Relaxed structures: I41/a SrWO4(001) on Fd-3m Ge(100)

1 cell of SrWO4(001) on 2 of Ge(100), with [010] along [001]; the film is strained by +4.7% and +4.7% in the plane and −4.1% along its normal. The learned potential PET-MAD placed the film on the substrate, for up to three pairs of terminations. DFT then relaxed up to 6 Å on each side of the interface, with the rest of the substrate held and the rest of the film rigid, and the same atoms of each slab alone.

The interface (32 Ge, 4 H, 28 O, 7 Sr and 7 W atoms), relaxed in r2SCAN+rVV10:
78
Lattice="4.0008 4.0008 0 -4.0008 4.0008 0 0 0 57.6" pbc="T T F"
H -1.188 2.007 7.266
H 1.194 2.016 7.261
H -1.188 6.008 7.266
H 1.194 6.016 7.261
Ge 0.005 2.009 8.205
Ge 0.005 6.01 8.205
Ge 0.003 0.008 9.582
Ge 0.003 4.009 9.582
Ge -1.997 4.005 10.992
Ge 2.004 4.005 10.992
Ge -2 2.005 12.413
Ge 2.001 2.005 12.413
Ge 0 2 13.829
Ge 0 6.001 13.829
Ge 0 0 15.244
Ge 0 4.001 15.244
Ge -2 4.001 16.658
Ge 2 4.001 16.658
Ge -2 2 18.073
Ge 2 2 18.073
Ge 0 2 19.487
Ge 0 6.001 19.487
Ge 0 0 20.902
Ge 0 4.001 20.902
Ge -2 4.001 22.316
Ge 2 4.001 22.316
Ge -2 2 23.731
Ge 2 2 23.731
Ge -0.003 6 25.088
Ge 0.002 1.998 25.202
Ge 0.026 4.081 26.56
Ge -0.016 7.915 26.566
Ge -1.999 4.025 27.958
Ge 1.987 3.885 28.051
Ge -1.105 1.987 29.077
Ge 1.409 1.897 29.434
O -1.507 2.316 31.041
O -0.227 7.136 31.462
W 1.259 6.74 32.277
Sr 1.424 2.754 32.367
O -2.199 4.205 33.191
O 0.972 5.213 33.21
O -0.285 2.147 34.141
O 3.059 3.248 34.224
Sr -0.631 4.712 35.13
W -0.619 0.726 35.175
O -3.145 4.396 36.138
O 1.905 5.089 36.123
O -0.097 3.045 37.015
O -1.159 6.404 37.015
Sr -2.627 2.723 37.994
W 1.372 2.722 37.996
O 1.056 1.249 38.975
O 1.694 4.193 38.975
O -0.944 3.249 39.852
O -0.304 6.193 39.853
Sr -0.627 0.723 40.833
W -0.627 4.722 40.832
O 0.842 4.403 41.814
O -2.098 5.045 41.812
O -1.159 2.403 42.692
O -0.097 7.046 42.692
W -2.628 2.722 43.673
Sr 1.374 2.723 43.671
O -2.306 4.193 44.652
O 1.056 5.249 44.652
O -0.279 2.177 45.545
O 3.028 3.266 45.547
W -0.629 0.722 46.526
Sr -0.628 4.724 46.541
O -3.144 4.392 47.478
O 1.888 5.059 47.479
O -0.194 3.024 48.409
O -1.06 6.427 48.413
Sr -2.631 2.725 49.31
W 1.371 2.721 49.301
O 1.162 1.27 50.281
O 1.581 4.165 50.29

The strained slab of I41/a SrWO4(001) alone (28 O, 7 Sr and 7 W atoms), relaxed in r2SCAN+rVV10:
42
Lattice="4.0008 4.0008 0 -4.0008 4.0008 0 0 0 32" pbc="T T F"
O -1.222 2.49 6.583
O -0.088 6.917 6.584
W -2.655 2.703 7.583
Sr 1.347 2.703 7.562
O -2.361 4.269 8.479
O 1.053 5.137 8.478
O -0.331 2.191 9.374
O 3.025 3.214 9.375
W -0.653 0.703 10.331
Sr -0.654 4.703 10.339
O -3.204 4.363 11.32
O 1.896 5.045 11.319
O -0.123 3.025 12.215
O -1.185 6.383 12.215
Sr -2.653 2.702 13.194
W 1.347 2.702 13.196
O 1.03 1.228 14.174
O 1.668 4.172 14.175
O -0.97 3.229 15.052
O -0.33 6.173 15.053
Sr -0.653 0.702 16.033
W -0.653 4.702 16.032
O 0.816 4.383 17.014
O -2.124 5.025 17.011
O -1.185 2.383 17.892
O -0.123 7.026 17.892
W -2.654 2.702 18.873
Sr 1.348 2.702 18.871
O -2.332 4.172 19.852
O 1.03 5.229 19.851
O -0.305 2.156 20.745
O 3.002 3.246 20.746
W -0.655 0.702 21.726
Sr -0.654 4.704 21.741
O -3.17 4.372 22.678
O 1.862 5.039 22.679
O -0.22 3.004 23.609
O -1.085 6.407 23.613
Sr -2.657 2.705 24.509
W 1.346 2.701 24.501
O 1.136 1.25 25.481
O 1.555 4.144 25.49
